Relaxed structures: P6/mmm AlB2(0001) on I-42m Zr3GeO8(001)

10 cells of AlB2(0001) on 3 of Zr3GeO8(001), with [1-100] along [100]; the film is strained by +0.6% and −3.2% in the plane and +0.4% along its normal. The learned potential PET-MAD placed the film on the substrate, for up to three pairs of terminations. DFT then relaxed up to 6 Å on each side of the interface, with the rest of the substrate held and the rest of the film rigid, and the same atoms of each slab alone.

The strained slab of P6/mmm AlB2(0001) alone (40 Al and 80 B atoms), relaxed in r2SCAN+rVV10:
120
Lattice="5.0088 0 0 0 15.0265 0 0 0 25.6" pbc="T T F"
Al 3.733 1.247 7.088
Al 1.228 2.75 7.088
Al 3.733 4.253 7.088
Al 1.228 5.756 7.088
Al 3.732 7.258 7.088
Al 1.228 8.761 7.088
Al 3.732 10.264 7.088
Al 1.228 11.766 7.088
Al 3.732 13.269 7.088
Al 1.228 14.771 7.088
B 0.388 1.245 8.833
B 2.067 1.246 8.832
B 2.893 2.748 8.833
B 4.572 2.748 8.832
B 0.389 4.251 8.833
B 2.068 4.251 8.832
B 2.893 5.754 8.833
B 4.572 5.753 8.832
B 0.388 7.256 8.833
B 2.067 7.256 8.832
B 2.893 8.759 8.833
B 4.572 8.759 8.832
B 0.388 10.261 8.833
B 2.068 10.261 8.832
B 2.893 11.764 8.833
B 4.572 11.764 8.832
B 0.388 13.267 8.833
B 2.068 13.267 8.832
B 2.893 14.769 8.833
B 4.572 14.769 8.832
Al 3.731 1.245 10.432
Al 1.227 2.748 10.432
Al 3.731 4.251 10.432
Al 1.227 5.753 10.432
Al 3.731 7.256 10.432
Al 1.227 8.759 10.432
Al 3.731 10.261 10.432
Al 1.227 11.764 10.432
Al 3.731 13.267 10.432
Al 1.227 14.769 10.432
B 0.386 1.245 12.065
B 2.066 1.245 12.064
B 2.89 2.747 12.065
B 4.571 2.747 12.064
B 2.066 4.25 12.064
B 0.386 4.25 12.065
B 2.89 5.753 12.065
B 4.571 5.753 12.064
B 0.386 7.255 12.065
B 2.066 7.255 12.064
B 2.89 8.758 12.065
B 4.571 8.758 12.064
B 0.386 10.261 12.065
B 2.066 10.261 12.064
B 2.89 11.763 12.065
B 4.571 11.763 12.064
B 0.386 13.266 12.065
B 2.066 13.266 12.064
B 2.89 14.769 12.065
B 4.571 14.768 12.064
Al 3.731 1.244 13.703
Al 1.227 2.746 13.703
Al 3.731 4.249 13.703
Al 1.227 5.752 13.703
Al 3.731 7.254 13.703
Al 1.227 8.757 13.703
Al 3.731 10.26 13.703
Al 1.227 11.762 13.703
Al 3.731 13.265 13.703
Al 1.227 14.767 13.703
B 0.392 1.244 15.304
B 2.074 1.243 15.303
B 2.896 2.747 15.304
B 4.578 2.746 15.303
B 0.392 4.249 15.304
B 2.074 4.248 15.303
B 2.896 5.752 15.304
B 4.578 5.751 15.303
B 0.392 7.254 15.304
B 2.074 7.254 15.303
B 2.896 8.757 15.304
B 4.578 8.756 15.303
B 0.392 10.26 15.304
B 2.074 10.259 15.303
B 2.896 11.762 15.304
B 4.578 11.762 15.303
B 0.392 13.265 15.304
B 2.074 13.264 15.303
B 2.896 14.768 15.304
B 4.578 14.767 15.303
Al 3.736 1.246 17.044
Al 1.232 2.749 17.044
Al 3.736 4.252 17.044
Al 1.232 5.754 17.044
Al 3.736 7.257 17.044
Al 1.232 8.76 17.044
Al 3.736 10.262 17.044
Al 1.232 11.765 17.044
Al 3.736 13.268 17.044
Al 1.232 14.77 17.044
B 0.397 1.248 18.556
B 2.073 1.248 18.558
B 2.902 2.751 18.556
B 4.577 2.751 18.558
B 0.397 4.254 18.556
B 2.073 4.254 18.558
B 2.902 5.756 18.556
B 4.577 5.756 18.558
B 0.397 7.259 18.556
B 2.073 7.259 18.558
B 2.902 8.762 18.556
B 4.577 8.761 18.558
B 0.397 10.264 18.556
B 2.073 10.264 18.558
B 2.902 11.767 18.556
B 4.577 11.767 18.558
B 0.397 13.27 18.556
B 2.073 13.269 18.558
B 2.902 14.772 18.556
B 4.577 14.772 18.558

The interface (40 Al, 80 B, 12 Ge, 96 O and 36 Zr atoms), relaxed in r2SCAN+rVV10:
264
Lattice="5.0088 0 0 0 15.0265 0 0 0 48" pbc="T T F"
O 1.334 1.342 7.431
O 3.663 3.671 7.43
O 1.334 6.351 7.431
O 3.663 8.68 7.43
O 1.334 11.36 7.431
O 3.663 13.689 7.43
Ge 2.499 2.505 8.136
Ge 2.499 7.514 8.136
Ge 2.499 12.523 8.136
Zr 5.003 0.002 8.367
Zr 5.003 5.011 8.367
Zr 5.003 10.02 8.367
O 3.58 1.425 9.098
O 1.418 3.585 9.099
O 3.58 6.434 9.098
O 1.418 8.594 9.099
O 3.58 11.442 9.098
O 1.418 13.602 9.099
O 0.961 0.966 10.033
O 4.038 4.044 10.032
O 0.961 5.975 10.033
O 4.038 9.053 10.032
O 0.961 10.984 10.033
O 4.038 14.062 10.032
Zr 2.501 0.003 10.923
Zr 5.007 2.507 10.922
Zr 2.501 5.012 10.923
Zr 5.007 7.516 10.922
Zr 2.501 10.021 10.923
Zr 5.007 12.525 10.922
O 3.478 1.532 11.853
O 1.53 3.48 11.852
O 3.478 6.541 11.853
O 1.53 8.489 11.852
O 3.478 11.55 11.853
O 1.53 13.497 11.852
O 1.069 1.069 12.615
O 3.94 3.94 12.615
O 1.069 6.078 12.615
O 3.94 8.949 12.615
O 1.069 11.087 12.615
O 3.94 13.957 12.615
Ge 0 0 13.552
Zr 2.504 2.504 13.552
Ge 0 5.009 13.552
Zr 2.504 7.513 13.552
Ge 0 10.018 13.552
Zr 2.504 12.522 13.552
O 3.94 1.069 14.489
O 1.069 3.94 14.489
O 3.94 6.078 14.489
O 1.069 8.949 14.489
O 3.94 11.087 14.489
O 1.069 13.957 14.489
O 1.519 1.519 15.214
O 3.49 3.49 15.214
O 1.519 6.528 15.214
O 3.49 8.499 15.214
O 1.519 11.537 15.214
O 3.49 13.508 15.214
Zr 2.504 0 16.166
Zr 0 2.504 16.166
Zr 2.504 5.009 16.166
Zr 0 7.513 16.166
Zr 2.504 10.018 16.166
Zr 0 12.522 16.166
O 4.023 0.986 17.117
O 0.986 4.023 17.117
O 4.023 5.994 17.117
O 0.986 9.032 17.117
O 4.023 11.003 17.117
O 0.986 14.041 17.117
O 1.435 1.435 17.842
O 3.573 3.573 17.842
O 1.435 6.444 17.842
O 3.573 8.582 17.842
O 1.435 11.453 17.842
O 3.573 13.591 17.842
Zr 0 0 18.779
Ge 2.504 2.504 18.779
Zr 0 5.009 18.779
Ge 2.504 7.513 18.779
Zr 0 10.018 18.779
Ge 2.504 12.522 18.779
O 3.573 1.435 19.716
O 1.435 3.573 19.716
O 3.573 6.444 19.716
O 1.435 8.582 19.716
O 3.573 11.453 19.716
O 1.435 13.591 19.716
O 0.986 0.986 20.441
O 4.023 4.023 20.441
O 0.986 5.994 20.441
O 4.023 9.032 20.441
O 0.986 11.003 20.441
O 4.023 14.041 20.441
Zr 2.504 0 21.393
Zr 0 2.504 21.393
Zr 2.504 5.009 21.393
Zr 0 7.513 21.393
Zr 2.504 10.018 21.393
Zr 0 12.522 21.393
O 1.523 3.481 22.334
O 3.491 6.528 22.347
O 1.518 8.499 22.347
O 3.486 11.545 22.334
O 3.502 1.508 22.353
O 1.507 13.519 22.353
O 1.078 1.065 23.062
O 3.933 3.941 23.051
O 1.074 6.079 23.097
O 3.934 8.948 23.097
O 1.075 11.086 23.051
O 3.931 13.962 23.062
Ge 0 0 23.975
Zr 2.506 2.504 23.993
Ge 4.969 5.032 23.995
Zr 2.504 7.513 24.049
Ge 0.041 9.994 23.994
Zr 2.503 12.523 23.993
O 3.999 1.084 24.943
O 1.013 3.923 24.907
O 3.916 6.083 24.942
O 1.092 8.943 24.942
O 3.997 11.104 24.907
O 1.01 13.943 24.942
O 3.432 3.503 25.635
O 1.577 11.524 25.635
O 1.574 1.474 25.669
O 3.435 13.553 25.668
O 1.516 6.54 25.755
O 3.492 8.487 25.755
Zr 0.008 2.482 26.397
Zr 5.001 12.545 26.395
Zr 2.437 4.99 26.623
Zr 2.574 10.038 26.623
Zr 0.001 7.514 26.715
Zr 2.505 0 26.767
O 0.92 3.846 27.544
O 4.088 11.184 27.546
O 4.025 5.861 27.567
O 0.983 9.169 27.566
O 3.787 1.48 27.652
O 1.22 13.549 27.652
Al 3.708 5.184 29.238
Al 1.3 9.846 29.237
Al 1.275 0.805 29.332
Al 3.654 2.348 29.258
Al 1.425 3.807 29.263
Al 1.283 6.737 29.304
Al 3.724 8.293 29.303
Al 3.582 11.222 29.264
Al 1.354 12.682 29.259
Al 3.732 14.224 29.333
B 4.595 3.757 30.809
B 0.411 5.26 30.802
B 4.596 9.768 30.8
B 0.412 11.271 30.811
B 2.923 0.762 30.919
B 4.596 0.758 30.863
B 0.404 2.26 30.858
B 2.095 2.267 30.874
B 2.098 5.254 30.938
B 2.925 6.756 30.879
B 4.6 6.76 30.906
B 0.407 8.269 30.907
B 2.081 8.273 30.879
B 2.909 9.774 30.937
B 2.912 12.761 30.876
B 4.603 12.768 30.858
B 0.411 14.27 30.864
B 2.084 14.267 30.92
B 2.927 3.77 31.045
B 2.08 11.258 31.045
Al 1.246 0.752 32.528
Al 3.761 2.258 32.528
Al 1.25 3.757 32.53
Al 3.761 5.261 32.532
Al 1.246 6.77 32.523
Al 3.759 8.257 32.523
Al 1.244 9.766 32.532
Al 3.755 11.27 32.531
Al 1.243 12.769 32.528
Al 3.759 14.275 32.528
B 2.914 0.751 34.148
B 4.594 0.75 34.147
B 0.41 2.253 34.148
B 2.09 2.253 34.147
B 2.914 3.756 34.148
B 4.594 3.756 34.147
B 0.41 5.259 34.148
B 2.09 5.258 34.147
B 2.914 6.761 34.148
B 4.594 6.761 34.147
B 0.41 8.264 34.148
B 2.09 8.264 34.147
B 2.914 9.767 34.148
B 4.594 9.766 34.147
B 0.41 11.269 34.148
B 2.09 11.269 34.147
B 2.914 12.772 34.148
B 4.594 12.772 34.147
B 0.41 14.275 34.148
B 2.09 14.274 34.147
Al 1.25 0.749 35.786
Al 3.755 2.252 35.786
Al 1.25 3.755 35.786
Al 3.755 5.257 35.786
Al 1.25 6.76 35.786
Al 3.755 8.263 35.786
Al 1.25 9.765 35.786
Al 3.755 11.268 35.786
Al 1.25 12.771 35.786
Al 3.755 14.273 35.786
B 2.92 0.75 37.387
B 4.601 0.749 37.386
B 0.415 2.252 37.387
B 2.097 2.252 37.386
B 2.92 3.755 37.387
B 4.601 3.754 37.386
B 0.415 5.258 37.387
B 2.097 5.257 37.386
B 2.92 6.76 37.387
B 4.601 6.759 37.386
B 0.415 8.263 37.387
B 2.097 8.262 37.386
B 2.92 9.766 37.387
B 4.601 9.765 37.386
B 0.415 11.268 37.387
B 2.097 11.267 37.386
B 2.92 12.771 37.387
B 4.601 12.77 37.386
B 0.415 14.274 37.387
B 2.097 14.273 37.386
Al 1.255 0.752 39.127
Al 3.759 2.255 39.127
Al 1.255 3.758 39.127
Al 3.759 5.26 39.127
Al 1.255 6.763 39.127
Al 3.759 8.266 39.127
Al 1.255 9.768 39.127
Al 3.759 11.271 39.127
Al 1.255 12.774 39.127
Al 3.759 14.276 39.127
B 2.925 0.754 40.639
B 4.601 0.754 40.641
B 0.421 2.257 40.639
B 2.096 2.257 40.641
B 2.925 3.76 40.639
B 4.601 3.759 40.641
B 0.421 5.262 40.639
B 2.096 5.262 40.641
B 2.925 6.765 40.639
B 4.601 6.765 40.641
B 0.421 8.268 40.639
B 2.096 8.267 40.641
B 2.925 9.77 40.639
B 4.601 9.77 40.641
B 0.421 11.273 40.639
B 2.096 11.273 40.641
B 2.925 12.775 40.639
B 4.601 12.775 40.641
B 0.421 14.278 40.639
B 2.096 14.278 40.641

The interface (40 Al, 80 B, 12 Ge, 96 O and 36 Zr atoms), relaxed in r2SCAN+rVV10:
264
Lattice="5.0088 0 0 0 15.0265 0 0 0 48" pbc="T T F"
O 1.334 1.342 7.428
O 3.663 3.671 7.427
O 1.334 6.351 7.428
O 3.663 8.68 7.427
O 1.334 11.36 7.428
O 3.663 13.689 7.427
Ge 2.499 2.505 8.133
Ge 2.499 7.514 8.133
Ge 2.499 12.523 8.133
Zr 5.003 0.002 8.364
Zr 5.003 5.011 8.364
Zr 5.003 10.02 8.364
O 3.58 1.425 9.095
O 1.418 3.585 9.096
O 3.58 6.434 9.095
O 1.418 8.594 9.096
O 3.58 11.442 9.095
O 1.418 13.602 9.096
O 0.961 0.966 10.03
O 4.038 4.044 10.029
O 0.961 5.975 10.03
O 4.038 9.053 10.029
O 0.961 10.984 10.03
O 4.038 14.062 10.029
Zr 2.501 0.003 10.92
Zr 5.007 2.507 10.92
Zr 2.501 5.012 10.92
Zr 5.007 7.516 10.92
Zr 2.501 10.021 10.92
Zr 5.007 12.525 10.92
O 1.53 3.48 11.849
O 1.53 8.489 11.849
O 1.53 13.497 11.849
O 3.478 1.532 11.85
O 3.478 6.541 11.85
O 3.478 11.55 11.85
O 1.069 1.069 12.612
O 3.94 3.94 12.612
O 1.069 6.078 12.612
O 3.94 8.949 12.612
O 1.069 11.087 12.612
O 3.94 13.957 12.612
Ge 0 0 13.549
Zr 2.504 2.504 13.549
Ge 0 5.009 13.549
Zr 2.504 7.513 13.549
Ge 0 10.018 13.549
Zr 2.504 12.522 13.549
O 3.94 1.069 14.486
O 1.069 3.94 14.486
O 3.94 6.078 14.486
O 1.069 8.949 14.486
O 3.94 11.087 14.486
O 1.069 13.957 14.486
O 1.519 1.519 15.211
O 3.49 3.49 15.211
O 1.519 6.528 15.211
O 3.49 8.499 15.211
O 1.519 11.537 15.211
O 3.49 13.508 15.211
Zr 2.504 0 16.163
Zr 0 2.504 16.163
Zr 2.504 5.009 16.163
Zr 0 7.513 16.163
Zr 2.504 10.018 16.163
Zr 0 12.522 16.163
O 4.023 0.986 17.115
O 0.986 4.023 17.115
O 4.023 5.994 17.115
O 0.986 9.032 17.115
O 4.023 11.003 17.115
O 0.986 14.041 17.115
O 1.435 1.435 17.84
O 3.573 3.573 17.84
O 1.435 6.444 17.84
O 3.573 8.582 17.84
O 1.435 11.453 17.84
O 3.573 13.591 17.84
Zr 0 0 18.776
Ge 2.504 2.504 18.776
Zr 0 5.009 18.776
Ge 2.504 7.513 18.776
Zr 0 10.018 18.776
Ge 2.504 12.522 18.776
O 3.573 1.435 19.713
O 1.435 3.573 19.713
O 3.573 6.444 19.713
O 1.435 8.582 19.713
O 3.573 11.453 19.713
O 1.435 13.591 19.713
O 0.986 0.986 20.438
O 4.023 4.023 20.438
O 0.986 5.994 20.438
O 4.023 9.032 20.438
O 0.986 11.003 20.438
O 4.023 14.041 20.438
Zr 2.504 0 21.39
Zr 0 2.504 21.39
Zr 2.504 5.009 21.39
Zr 0 7.513 21.39
Zr 2.504 10.018 21.39
Zr 0 12.522 21.39
O 3.461 1.542 22.312
O 1.547 8.486 22.331
O 3.504 11.512 22.339
O 1.534 13.501 22.331
O 1.5 3.515 22.362
O 3.487 6.522 22.35
O 1.025 1.074 23.046
O 3.952 13.921 23.048
O 3.951 3.943 23.067
O 1.059 6.1 23.111
O 3.998 8.907 23.123
O 1.083 11.105 23.06
Zr 2.481 2.501 23.99
Ge 0 5.004 24.016
Zr 2.513 7.526 24.047
Ge 0.067 10.001 24.011
Zr 2.528 12.496 23.992
Ge 4.986 15.022 23.978
O 3.779 0.968 24.832
O 1.267 9.051 24.894
O 3.992 11.08 24.91
O 1.051 13.942 24.895
O 1.087 3.993 25.007
O 3.908 6.037 24.976
O 1.351 1.516 25.62
O 3.496 3.413 25.585
O 1.533 6.518 25.725
O 1.599 11.537 25.724
O 3.479 13.494 25.7
O 3.636 8.43 25.792
Zr 2.504 0.103 26.466
Zr 0.042 12.543 26.516
Zr 2.549 4.989 26.572
Zr 2.562 9.963 26.628
Zr 0.014 2.666 26.698
Zr 4.908 7.217 26.775
O 4.641 5.017 27.195
O 4.132 0.885 27.389
O 1.325 8.526 27.382
O 4.253 10.916 27.394
O 1.199 13.935 27.435
O 1.785 3.339 27.481
B 4.642 5.112 28.751
B 3.841 0.64 28.879
B 2.115 3.603 28.932
B 1.302 8.178 28.854
B 4.608 11.094 28.872
B 1.285 14.105 28.92
B 2.123 6.611 29.045
B 3.805 6.639 29.064
B 1.342 11.136 29.084
B 2.119 0.624 29.188
B 3.833 3.601 29.205
B 1.324 5.166 29.181
B 4.598 8.115 29.184
B 3.785 9.564 29.241
B 2.159 9.674 29.243
B 2.139 12.581 29.232
B 3.801 12.663 29.196
B 1.288 2.049 29.268
B 4.659 2.18 29.288
B 4.578 14.11 29.265
Al 3.006 5.157 30.537
Al 0.456 0.566 30.604
Al 2.979 2.114 30.616
Al 0.49 3.703 30.6
Al 0.459 6.612 30.569
Al 2.962 8.083 30.602
Al 0.474 9.626 30.559
Al 2.987 11.133 30.632
Al 0.473 12.615 30.597
Al 2.925 14.132 30.606
B 1.322 8.148 32.249
B 4.66 11.149 32.246
B 2.138 0.636 32.329
B 3.818 0.635 32.283
B 1.329 2.128 32.294
B 4.652 2.141 32.311
B 2.16 3.635 32.269
B 3.844 3.631 32.313
B 1.343 5.141 32.295
B 4.665 5.142 32.252
B 2.152 6.635 32.273
B 3.834 6.646 32.298
B 4.647 8.143 32.297
B 2.151 9.647 32.314
B 3.83 9.643 32.308
B 1.333 11.15 32.316
B 2.147 12.649 32.293
B 3.829 12.658 32.329
B 1.314 14.155 32.278
B 4.638 14.152 32.285
Al 0.487 0.634 33.894
Al 2.992 2.136 33.894
Al 0.487 3.639 33.894
Al 2.992 5.142 33.894
Al 0.487 6.644 33.894
Al 2.992 8.147 33.894
Al 0.487 9.65 33.894
Al 2.992 11.152 33.894
Al 0.487 12.655 33.894
Al 2.992 14.158 33.894
B 2.151 0.635 35.534
B 3.831 0.635 35.533
B 1.327 2.137 35.533
B 4.655 2.138 35.534
B 2.151 3.64 35.534
B 3.831 3.64 35.533
B 1.327 5.143 35.533
B 4.655 5.143 35.534
B 2.151 6.645 35.534
B 3.831 6.645 35.533
B 1.327 8.148 35.533
B 4.655 8.148 35.534
B 2.151 9.651 35.534
B 3.831 9.65 35.533
B 1.327 11.153 35.533
B 4.655 11.153 35.534
B 2.151 12.656 35.534
B 3.831 12.656 35.533
B 1.327 14.158 35.533
B 4.655 14.159 35.534
Al 0.485 0.636 37.16
Al 2.989 2.139 37.16
Al 0.485 3.641 37.16
Al 2.989 5.144 37.16
Al 0.485 6.647 37.16
Al 2.989 8.149 37.16
Al 0.485 9.652 37.16
Al 2.989 11.155 37.16
Al 0.485 12.657 37.16
Al 2.989 14.16 37.16
B 2.154 0.634 38.752
B 3.834 0.634 38.752
B 1.33 2.137 38.752
B 4.659 2.136 38.752
B 2.154 3.639 38.752
B 3.834 3.64 38.752
B 1.33 5.142 38.752
B 4.659 5.142 38.752
B 2.154 6.644 38.752
B 3.834 6.645 38.752
B 1.33 8.148 38.752
B 4.659 8.147 38.752
B 2.154 9.65 38.752
B 3.834 9.65 38.752
B 1.33 11.153 38.752
B 4.659 11.152 38.752
B 2.154 12.655 38.752
B 3.834 12.656 38.752
B 1.33 14.158 38.752
B 4.659 14.158 38.752
Al 0.49 0.637 40.548
Al 2.994 2.14 40.548
Al 0.49 3.643 40.548
Al 2.994 5.145 40.548
Al 0.49 6.648 40.548
Al 2.994 8.15 40.548
Al 0.49 9.653 40.548
Al 2.994 11.156 40.548
Al 0.49 12.658 40.548
Al 2.994 14.161 40.548

The strained slab of P6/mmm AlB2(0001) alone (40 Al and 80 B atoms), relaxed in r2SCAN+rVV10:
120
Lattice="5.0088 0 0 0 15.0265 0 0 0 25.6" pbc="T T F"
B 2.153 0.613 7.081
B 3.828 0.613 7.081
B 1.324 2.116 7.081
B 4.658 2.116 7.081
B 2.153 3.619 7.081
B 3.829 3.618 7.081
B 1.324 5.121 7.081
B 4.657 5.121 7.081
B 2.153 6.624 7.081
B 3.829 6.624 7.081
B 1.324 8.127 7.081
B 4.658 8.127 7.081
B 2.153 9.629 7.081
B 3.828 9.629 7.081
B 1.324 11.132 7.081
B 4.658 11.132 7.081
B 2.154 12.634 7.081
B 3.829 12.634 7.081
B 1.324 14.137 7.081
B 4.658 14.138 7.081
Al 0.486 0.614 8.563
Al 2.991 2.116 8.563
Al 0.486 3.619 8.563
Al 2.991 5.121 8.563
Al 0.486 6.624 8.563
Al 2.991 8.127 8.563
Al 0.486 9.629 8.563
Al 2.991 11.132 8.563
Al 0.487 12.635 8.563
Al 2.991 14.137 8.563
B 2.151 0.617 10.312
B 3.83 0.617 10.312
B 1.326 2.12 10.312
B 4.656 2.12 10.312
B 2.151 3.622 10.312
B 3.83 3.622 10.312
B 1.326 5.125 10.312
B 4.656 5.125 10.312
B 2.152 6.628 10.312
B 3.831 6.627 10.312
B 1.326 8.13 10.312
B 4.656 8.13 10.312
B 2.152 9.633 10.312
B 3.83 9.633 10.312
B 1.326 11.135 10.312
B 4.656 11.136 10.312
B 2.151 12.638 10.312
B 3.83 12.638 10.312
B 1.326 14.141 10.312
B 4.656 14.141 10.312
Al 0.486 0.618 11.901
Al 2.99 2.121 11.901
Al 0.486 3.624 11.901
Al 2.99 5.126 11.901
Al 0.486 6.629 11.901
Al 2.99 8.132 11.901
Al 0.486 9.634 11.901
Al 2.99 11.137 11.901
Al 0.486 12.64 11.901
Al 2.99 14.142 11.901
B 2.149 0.62 13.54
B 3.829 0.619 13.539
B 1.325 2.122 13.539
B 4.654 2.122 13.54
B 2.149 3.625 13.54
B 3.829 3.625 13.539
B 1.325 5.127 13.539
B 4.654 5.127 13.54
B 2.149 6.63 13.54
B 3.829 6.63 13.539
B 1.325 8.133 13.539
B 4.654 8.133 13.54
B 2.149 9.635 13.54
B 3.829 9.635 13.539
B 1.325 11.138 13.539
B 4.654 11.138 13.54
B 2.149 12.641 13.54
B 3.829 12.641 13.539
B 1.325 14.143 13.539
B 4.654 14.143 13.54
Al 0.483 0.621 15.166
Al 2.988 2.124 15.166
Al 0.483 3.626 15.166
Al 2.988 5.129 15.166
Al 0.483 6.631 15.166
Al 2.988 8.134 15.166
Al 0.483 9.637 15.166
Al 2.988 11.139 15.166
Al 0.483 12.642 15.166
Al 2.988 14.145 15.166
B 2.153 0.619 16.758
B 3.833 0.619 16.758
B 1.328 2.122 16.758
B 4.657 2.121 16.758
B 2.153 3.624 16.758
B 3.833 3.624 16.758
B 1.328 5.127 16.758
B 4.657 5.127 16.758
B 2.153 6.629 16.758
B 3.833 6.63 16.758
B 1.328 8.132 16.758
B 4.657 8.132 16.758
B 2.153 9.634 16.758
B 3.833 9.635 16.758
B 1.328 11.138 16.758
B 4.657 11.137 16.758
B 2.153 12.64 16.758
B 3.833 12.64 16.758
B 1.328 14.143 16.758
B 4.657 14.142 16.758
Al 0.489 0.622 18.554
Al 2.993 2.125 18.554
Al 0.489 3.627 18.554
Al 2.993 5.13 18.554
Al 0.489 6.633 18.554
Al 2.993 8.135 18.554
Al 0.489 9.638 18.554
Al 2.993 11.14 18.554
Al 0.489 12.643 18.554
Al 2.993 14.146 18.554
